Relaxed surfaces of PbTh7O16 (Fm-3m)

Miller indices refer to the conventional cell with roughly a = 11.1 Å. A slab's termination, or an adsorbate's site, needn't be the most stable one. Unless it was free, the lattice is the bulk crystal's, which may come from another functional.

A (111) slab (32 O, 2 Pb and 14 Th atoms), relaxed in r2SCAN with the first 24 atoms held:
48
Lattice="7.8901 0 0 -3.945 6.833 0 0 0 26.925" pbc="T T F"
O 0 0 11.078
O 3.945 0.037 11.083
O 2.004 3.398 11.083
O 5.886 3.398 11.083
Th 0 2.278 11.875
Pb 3.945 2.278 11.875
Th -1.973 5.694 11.875
Th 1.973 5.694 11.875
O 2.004 1.157 12.668
O 5.886 1.157 12.668
O 3.945 4.519 12.668
O 0 4.555 12.673
O 0 2.27 14.288
O 3.945 2.278 14.252
O -1.979 5.698 14.288
O 1.979 5.698 14.288
Th 1.973 1.139 15.096
Th 5.918 1.139 15.096
Th 0 4.555 15.096
Th 3.945 4.555 15.096
O 0 0 15.94
O 3.945 0.007 15.904
O 1.979 3.413 15.904
O 5.911 3.413 15.904
O 1.983 1.145 7.94
O 5.907 1.145 7.94
O 3.945 4.543 7.94
O 0 4.555 7.954
Th 0 0 8.691
Th 3.945 0.004 8.713
Th 1.976 3.415 8.713
Th 5.914 3.415 8.713
O 0 2.275 9.512
O -1.975 5.695 9.512
O 1.975 5.695 9.512
O 3.945 2.278 9.592
O 2.127 1.228 17.425
O 5.763 1.228 17.425
O 3.945 4.377 17.425
O 0 4.555 17.583
Pb 0 0 18.277
Th 3.945 0.069 18.262
Th 2.032 3.382 18.262
Th 5.858 3.382 18.262
O 0 2.067 18.947
O -2.155 5.799 18.947
O 2.155 5.799 18.947
O 3.945 2.278 19.158

A (100) slab (32 O, 2 Pb and 14 Th atoms), relaxed in r2SCAN with the first 20 atoms held:
48
Lattice="7.8901 0 0 0 7.8901 0 0 0 26.7783" pbc="T T F"
O 1.941 0 11.972
O 5.949 0 11.972
O 0 1.941 11.972
O 3.945 1.966 11.999
O 1.966 3.945 11.999
O 5.924 3.945 11.999
O 0 5.949 11.972
O 3.945 5.924 11.999
Th 1.973 1.973 13.389
Th 5.918 1.973 13.389
Th 1.973 5.918 13.389
Th 5.918 5.918 13.389
O 1.979 0 14.779
O 5.911 0 14.779
O 0 1.979 14.779
O 3.945 2.004 14.806
O 2.004 3.945 14.806
O 5.886 3.945 14.806
O 0 5.911 14.779
O 3.945 5.886 14.806
Th 5.995 1.895 8.217
Th 1.895 5.995 8.217
O 4.089 1.943 9.197
O 5.947 3.801 9.197
O 1.943 4.089 9.197
O 3.801 5.947 9.197
O 5.975 0.061 9.282
O 7.829 1.915 9.282
O 0.061 5.975 9.282
O 1.915 7.829 9.282
Th 3.945 0 10.593
Th 0 3.945 10.593
Th 3.945 3.945 10.551
Pb 0 0 10.66
Pb 3.945 3.945 16.118
Th 0 0 16.227
Th 3.945 0 16.185
Th 0 3.945 16.185
O 3.884 2.03 17.496
O 2.03 3.884 17.496
O 5.86 4.006 17.496
O 4.006 5.86 17.496
O 2.002 0.144 17.581
O 0.144 2.002 17.581
O 7.746 5.888 17.581
O 5.888 7.746 17.581
Th 2.05 2.05 18.561
Th 5.84 5.84 18.561

A (331) slab (80 O, 5 Pb and 35 Th atoms), relaxed in r2SCAN with the first 56 atoms held:
120
Lattice="7.8901 0 0 3.945 17.196 0 0 0 30.3352" pbc="T T F"
O 3.945 8.116 12.259
O 7.89 8.148 12.277
O 5.911 16.739 12.286
O 9.869 16.739 12.286
O 3.945 5.445 12.889
O 7.89 5.425 12.919
O 5.949 14.007 12.93
O 9.831 14.007 12.93
Th 1.973 4.073 13.245
Th 5.918 4.073 13.245
Th 3.945 12.671 13.245
Pb 7.89 12.671 13.245
O 3.945 2.721 13.57
O 7.89 2.701 13.601
O 5.949 11.335 13.559
O 9.831 11.335 13.559
O 7.89 0.029 14.23
O 1.979 8.602 14.204
O 5.911 8.602 14.204
O 7.89 17.193 14.212
Th 3.945 7.24 14.525
Th 7.89 7.24 14.525
Th 5.918 15.838 14.525
Th 9.863 15.838 14.525
O 1.979 5.879 14.846
O 5.911 5.879 14.846
O 3.945 14.484 14.837
O 7.89 14.452 14.819
O 7.89 11.78 15.449
O 1.941 3.146 15.49
O 5.949 3.146 15.49
O 3.945 11.76 15.479
Th 3.945 1.81 15.804
Pb 7.89 1.81 15.804
Th 5.918 10.408 15.804
Th 9.863 10.408 15.804
O 1.941 0.474 16.119
O 5.949 0.474 16.119
O 7.89 9.056 16.13
O 3.945 9.036 16.16
O 7.89 6.332 16.772
O 3.945 6.364 16.79
O 5.924 14.938 16.763
O 9.856 14.938 16.763
Th 1.973 4.978 17.084
Th 5.918 4.978 17.084
Th 3.945 13.576 17.084
Th 7.89 13.576 17.084
O 3.945 3.623 17.397
O 7.89 3.591 17.379
O 5.924 12.214 17.405
O 9.856 12.214 17.405
O 3.945 0.899 18.039
O 7.89 0.92 18.008
O 5.886 9.481 18.05
O 9.894 9.481 18.05
O 1.782 1.364 7.928
O 6.108 1.364 7.928
Th 3.945 0.026 8.294
Pb 7.89 0.202 8.425
O 5.985 15.916 8.512
O 9.795 15.916 8.512
O 7.89 4.594 9.029
O 3.945 4.77 9.371
Th 1.919 3.281 9.47
Th 5.971 3.281 9.47
O 3.945 1.906 9.586
O 7.89 2.014 9.906
O 3.945 16.453 10.35
O 2.064 7.582 10.416
O 5.826 7.582 10.416
O 7.89 16.448 10.368
Th 7.89 6.304 10.704
Pb 3.945 6.455 10.745
Th 5.929 14.951 10.7
Th 9.852 14.951 10.7
O 3.945 13.811 11.047
O 7.89 13.789 10.962
O 1.798 4.876 11.071
O 6.092 4.876 11.071
O 2.031 2.259 11.629
O 5.859 2.259 11.629
O 3.945 10.741 11.767
O 7.89 10.824 11.756
Th 3.945 0.938 11.997
Th 7.89 0.942 12.022
Th 5.917 9.526 11.993
Th 9.864 9.526 11.993
Pb 3.945 8.102 18.271
Th 7.89 8.121 18.338
Th 5.914 16.734 18.343
Th 9.866 16.734 18.343
O 3.945 15.469 18.61
O 7.89 15.478 18.608
O 2.072 6.81 18.722
O 5.818 6.81 18.722
O 1.96 4.077 19.265
O 5.93 4.077 19.265
O 3.945 12.382 19.346
O 7.89 12.412 19.329
Th 3.945 2.66 19.623
Th 7.89 2.673 19.601
Th 5.919 11.234 19.608
Th 9.861 11.234 19.608
O 1.969 1.373 19.928
O 5.922 1.373 19.928
O 3.945 9.615 19.865
O 7.89 9.783 19.958
O 7.89 7.15 20.525
O 3.945 7.064 20.718
Th 1.987 5.772 20.915
Th 5.903 5.772 20.915
O 3.945 4.395 21.209
O 7.89 4.463 21.205
O 5.87 10.242 21.785
O 9.911 10.242 21.785
Th 3.945 8.866 22.005
Th 7.89 8.879 22.022
O 1.908 7.574 22.462
O 5.982 7.574 22.462

A (110) slab (48 O, 3 Pb and 21 Th atoms), relaxed in r2SCAN with the first 24 atoms held:
72
Lattice="7.8901 0 0 0 11.1583 0 0 0 25.5143" pbc="T T F"
Th 0 0 11.755
Th 3.945 0 11.755
O 1.966 1.399 11.755
O 5.924 1.399 11.755
O 2.004 4.207 11.755
O 5.886 4.207 11.755
Th 0 5.579 11.755
Pb 3.945 5.579 11.755
O 2.004 6.952 11.755
O 5.886 6.952 11.755
O 1.966 9.759 11.755
O 5.924 9.759 11.755
O 3.945 1.399 13.734
Th 1.973 2.79 13.728
Th 5.918 2.79 13.728
O 0 4.18 13.721
O 3.945 4.207 13.696
O 0 6.978 13.721
O 3.945 6.952 13.696
Th 1.973 8.369 13.728
Th 5.918 8.369 13.728
O 3.945 9.759 13.734
O 0 1.372 13.759
O 0 9.786 13.759
O 1.892 1.279 7.848
O 5.998 1.279 7.848
O 1.892 9.879 7.848
O 5.998 9.879 7.848
Th 3.945 0 7.91
O 1.973 4.262 7.864
O 5.917 4.262 7.864
Th 0 5.579 7.936
O 1.973 6.897 7.864
O 5.917 6.897 7.864
Th 3.945 5.579 7.983
Pb 0 0 8.074
O 3.945 1.381 9.693
Th 1.958 2.799 9.694
Th 5.932 2.799 9.694
Th 1.958 8.359 9.694
Th 5.932 8.359 9.694
O 3.945 9.777 9.693
O 0 1.415 9.828
O 0 4.205 9.769
O 3.945 4.211 9.8
O 3.945 6.947 9.8
O 0 6.953 9.769
O 0 9.743 9.828
O 1.999 1.409 15.702
O 5.891 1.409 15.702
O 1.964 4.174 15.722
O 5.926 4.174 15.722
O 1.964 6.985 15.722
O 5.926 6.985 15.722
O 1.999 9.749 15.702
O 5.891 9.749 15.702
Pb 0 0 15.77
Th 3.945 0 15.78
Th 0 5.579 15.827
Th 3.945 5.579 15.773
O 0 1.421 17.486
Th 1.988 2.761 17.514
Th 5.902 2.761 17.514
Th 1.988 8.397 17.514
Th 5.902 8.397 17.514
O 0 9.738 17.486
O 3.945 4.089 17.602
O 3.945 7.069 17.602
O 3.945 1.466 17.65
O 0 4.063 17.659
O 0 7.096 17.659
O 3.945 9.692 17.65
